Relaxed surfaces of Zr5Si3 (P63/mcm)

Miller indices refer to the conventional cell with roughly a = 7.9 Å, c = 5.6 Å. A slab's termination, or an adsorbate's site, needn't be the most stable one. Unless it was free, the lattice is the bulk crystal's, which may come from another functional.

A (0001) slab (12 Si and 20 Zr atoms), relaxed in r2SCAN with the first 16 atoms held:
32
Lattice="7.9977 0 0 -3.9989 6.9262 0 0 0 24.7508" pbc="T T F"
Si 3.108 0 10.286
Zr 5.963 0 10.286
Zr 1.017 1.762 10.286
Si -1.554 2.692 10.286
Si 2.445 4.235 10.286
Zr -2.982 5.164 10.286
Zr 3.999 2.309 11.679
Zr 0 4.617 11.679
Zr 2.034 0 13.072
Si 4.89 0 13.072
Zr -1.017 1.762 13.072
Si 1.554 2.692 13.072
Si -2.445 4.235 13.072
Zr 2.982 5.164 13.072
Zr 3.999 2.309 14.465
Zr 0 4.617 14.465
Si 4.951 0 7.539
Si 1.524 2.639 7.539
Si -2.475 4.287 7.539
Zr 2.086 0 7.641
Zr -1.043 1.807 7.641
Zr 2.956 5.12 7.641
Zr 3.999 2.309 8.717
Zr 0 4.617 8.717
Zr 5.957 0 15.684
Zr 1.021 1.768 15.684
Zr -2.978 5.159 15.684
Si 3.144 0 15.973
Si -1.572 2.723 15.973
Si 2.427 4.203 15.973
Zr 3.999 2.309 17.201
Zr 0 4.617 17.201

A (0001) slab (24 Si and 40 Zr atoms), relaxed in r2SCAN:
64
Lattice="7.9977 0 0 0 13.8524 0 0 0 26.1438" pbc="T T F"
Zr 7.935 9.294 7.562
Zr 3.936 11.485 7.562
Si 7.109 6.989 8.812
Si 2.405 9.622 8.79
Si 6.404 11.157 8.79
Si 3.111 13.79 8.812
Zr 1.042 1.771 9.015
Si 6.481 2.662 8.951
Si 2.482 4.264 8.951
Zr 5.041 5.155 9.015
Zr 5.975 0 9.094
Zr 1.976 6.927 9.094
Zr 4.998 8.726 9.094
Zr 0.999 12.053 9.094
Zr 4.005 2.273 10.081
Zr 0.006 4.654 10.081
Zr 7.99 9.252 10.288
Zr 3.991 11.527 10.288
Si 1.573 2.719 11.613
Si 5.572 4.207 11.613
Zr 2.039 0.018 11.686
Si 4.884 0.004 11.696
Zr 7.004 1.748 11.703
Zr 3.005 5.178 11.703
Si 0.886 6.922 11.696
Zr 6.038 6.908 11.686
Zr 2.966 8.695 11.733
Si 5.547 9.608 11.727
Si 1.548 11.171 11.727
Zr 6.965 12.083 11.733
Zr 4 2.316 13.048
Zr 0.002 4.61 13.048
Zr 7.996 9.242 13.096
Zr 3.997 11.537 13.096
Zr 1.033 1.769 14.411
Si 6.449 2.682 14.417
Si 2.45 4.245 14.417
Zr 5.032 5.157 14.411
Si 7.112 6.931 14.447
Zr 4.993 8.675 14.441
Zr 0.994 12.104 14.441
Si 3.113 13.848 14.447
Zr 1.96 6.944 14.458
Si 2.426 9.645 14.531
Si 6.425 11.133 14.531
Zr 5.959 13.834 14.458
Zr 4.006 2.326 15.855
Zr 0.007 4.601 15.855
Zr 7.992 9.199 16.063
Zr 3.993 11.58 16.063
Zr 2.023 0 17.05
Zr 6.021 6.926 17.05
Zr 6.999 1.8 17.05
Zr 3 5.126 17.05
Zr 2.957 8.697 17.129
Zr 6.956 12.081 17.129
Si 5.516 9.588 17.193
Si 1.517 11.19 17.193
Si 4.887 0.062 17.331
Si 0.888 6.864 17.331
Si 1.594 2.696 17.353
Si 5.593 4.231 17.353
Zr 4.061 2.368 18.582
Zr 0.062 4.559 18.582

A (10-10) slab (12 Si and 20 Zr atoms), relaxed in r2SCAN with the first 12 atoms held:
32
Lattice="5.5719 0 0 0 7.9977 0 0 0 27.0905" pbc="T T F"
Zr 4.179 2.982 10.902
Zr 1.393 5.016 10.902
Si 4.179 0.891 12.664
Zr 1.393 1.964 12.664
Zr 4.179 6.033 12.664
Si 1.393 7.107 12.664
Zr 4.179 2.982 14.426
Zr 1.393 5.016 14.426
Zr 0 0 14.973
Zr 2.786 0 14.973
Si 1.393 2.445 15.356
Si 4.179 5.553 15.356
Zr 1.393 1.127 7.686
Zr 4.179 6.87 7.686
Zr 0 3.999 8.12
Zr 2.786 3.999 8.12
Si 4.179 1.535 8.174
Si 1.393 6.463 8.174
Si 1.393 2.469 10.038
Si 4.179 5.529 10.038
Zr 0 0 10.322
Zr 2.786 0 10.322
Si 4.179 1.543 16.923
Si 1.393 6.455 16.923
Zr 0 3.999 17.264
Zr 2.786 3.999 17.264
Zr 1.393 1.022 17.862
Zr 4.179 6.976 17.862
Zr 4.179 2.138 19.524
Si 1.393 3.125 19.542
Si 4.179 4.873 19.542
Zr 1.393 5.86 19.524

A (11-22) slab (30 Si and 50 Zr atoms), relaxed in r2SCAN:
80
Lattice="9.7473 0 0 0 13.8524 0 0 0 25.4111" pbc="T T F"
Si 6.589 0 7.702
Zr 1.654 1.776 7.841
Zr 1.654 12.077 7.841
Zr 7.919 2.348 7.99
Si 5.906 4.208 7.962
Si 5.906 9.644 7.962
Zr 7.919 11.505 7.99
Zr 3.137 4.622 8.063
Zr 3.137 9.23 8.063
Si 0.401 4.178 8.355
Zr 0.682 6.926 8.417
Zr 5.653 6.926 8.372
Si 0.401 9.674 8.355
Si 9.489 0 8.669
Zr 4.814 1.754 8.76
Zr 4.814 12.098 8.76
Si 3.187 6.926 9.674
Zr 8.02 5.167 9.825
Zr 8.02 8.686 9.825
Si 2.71 2.715 10.188
Si 2.71 11.137 10.188
Zr 2.327 0 10.433
Zr 7.216 0 10.441
Zr 9.621 2.272 10.377
Zr 9.621 11.58 10.377
Zr 4.732 4.665 10.461
Zr 4.732 9.187 10.461
Si 6.827 2.71 10.613
Si 6.827 11.142 10.613
Zr 1.53 5.161 10.988
Zr 1.53 8.692 10.988
Si 6.353 6.926 11.109
Si 9.707 0 12.048
Zr 4.742 1.767 12.153
Zr 4.742 12.085 12.153
Si 9.169 4.223 12.415
Si 9.169 9.629 12.415
Zr 1.497 2.306 12.706
Zr 6.37 4.603 12.706
Zr 3.916 6.926 12.696
Zr 8.824 6.926 12.715
Zr 6.37 9.249 12.706
Zr 1.497 11.547 12.706
Si 3.572 4.223 12.996
Si 3.572 9.629 12.996
Zr 7.999 1.767 13.258
Zr 7.999 12.085 13.258
Si 3.033 0 13.363
Si 6.387 6.926 14.302
Zr 1.463 5.161 14.423
Zr 1.463 8.692 14.423
Si 5.914 2.71 14.798
Si 5.914 11.142 14.798
Zr 0.666 0 14.978
Zr 5.524 0 14.97
Zr 3.12 2.272 15.034
Zr 8.008 4.665 14.951
Zr 8.008 9.187 14.951
Zr 3.12 11.58 15.034
Si 0.283 2.715 15.223
Si 0.283 11.137 15.223
Zr 4.72 5.167 15.586
Zr 4.72 8.686 15.586
Si 9.554 6.926 15.738
Si 3.251 0 16.743
Zr 7.926 1.754 16.652
Zr 7.926 12.098 16.652
Zr 2.311 6.926 16.994
Zr 7.088 6.926 17.039
Si 2.592 4.178 17.056
Si 2.592 9.674 17.056
Zr 9.603 4.622 17.348
Zr 9.603 9.23 17.348
Zr 4.821 2.348 17.421
Si 6.835 4.208 17.449
Si 6.835 9.644 17.449
Zr 4.821 11.505 17.421
Zr 1.34 1.776 17.571
Zr 1.34 12.077 17.571
Si 6.152 0 17.709

A (10-12) slab (24 Si and 40 Zr atoms), relaxed in r2SCAN:
64
Lattice="7.9977 0 0 0 14.9311 0 0 0 24.763" pbc="T T F"
Si 1.494 5.029 7.714
Si 2.505 12.495 7.714
Zr 7.956 7.231 8.021
Zr 4.041 14.697 8.021
Zr 7.07 4.116 8.165
Zr 4.926 11.581 8.165
Si 4.875 2.515 8.458
Si 7.121 9.98 8.458
Zr 2.053 2.631 8.702
Zr 1.946 10.097 8.702
Zr 4.015 5.169 8.776
Zr 7.982 12.635 8.776
Zr 6.975 0.968 9.338
Zr 5.022 8.433 9.338
Si 1.568 0.017 9.395
Si 2.431 7.483 9.395
Si 6.43 6.105 10.023
Si 5.567 13.571 10.023
Zr 0.99 5.248 10.523
Zr 3.009 12.713 10.523
Zr 3.975 0.933 10.632
Zr 0.024 8.399 10.632
Si 3.129 3.634 11.095
Zr 5.949 3.644 11.118
Si 0.87 11.099 11.095
Zr 6.047 11.109 11.118
Zr 3.985 6.308 11.481
Zr 0.014 13.774 11.481
Zr 1.025 2.018 11.777
Zr 2.974 9.483 11.777
Si 6.438 1.143 12.111
Si 5.558 8.609 12.111
Si 1.56 7.174 12.652
Si 2.439 14.64 12.652
Zr 6.973 6.299 12.986
Zr 5.024 13.765 12.986
Zr 4.012 2.009 13.282
Zr 7.984 9.475 13.282
Zr 2.048 4.674 13.645
Zr 1.95 12.139 13.645
Si 4.868 4.684 13.668
Si 7.128 12.149 13.668
Zr 4.023 7.384 14.131
Zr 7.974 14.85 14.131
Zr 7.008 3.07 14.24
Zr 4.989 10.535 14.24
Si 1.568 2.212 14.741
Si 2.431 9.678 14.741
Si 5.566 0.834 15.368
Zr 1.023 7.349 15.425
Si 6.43 8.3 15.368
Zr 2.976 14.815 15.425
Zr 3.983 3.148 15.987
Zr 0.016 10.614 15.987
Zr 5.944 5.686 16.061
Zr 6.052 13.152 16.061
Si 3.122 5.802 16.305
Si 0.876 13.268 16.305
Zr 0.928 4.201 16.598
Zr 3.071 11.667 16.598
Zr 0.042 1.086 16.742
Zr 3.957 8.552 16.742
Si 6.504 3.288 17.049
Si 5.493 10.753 17.049
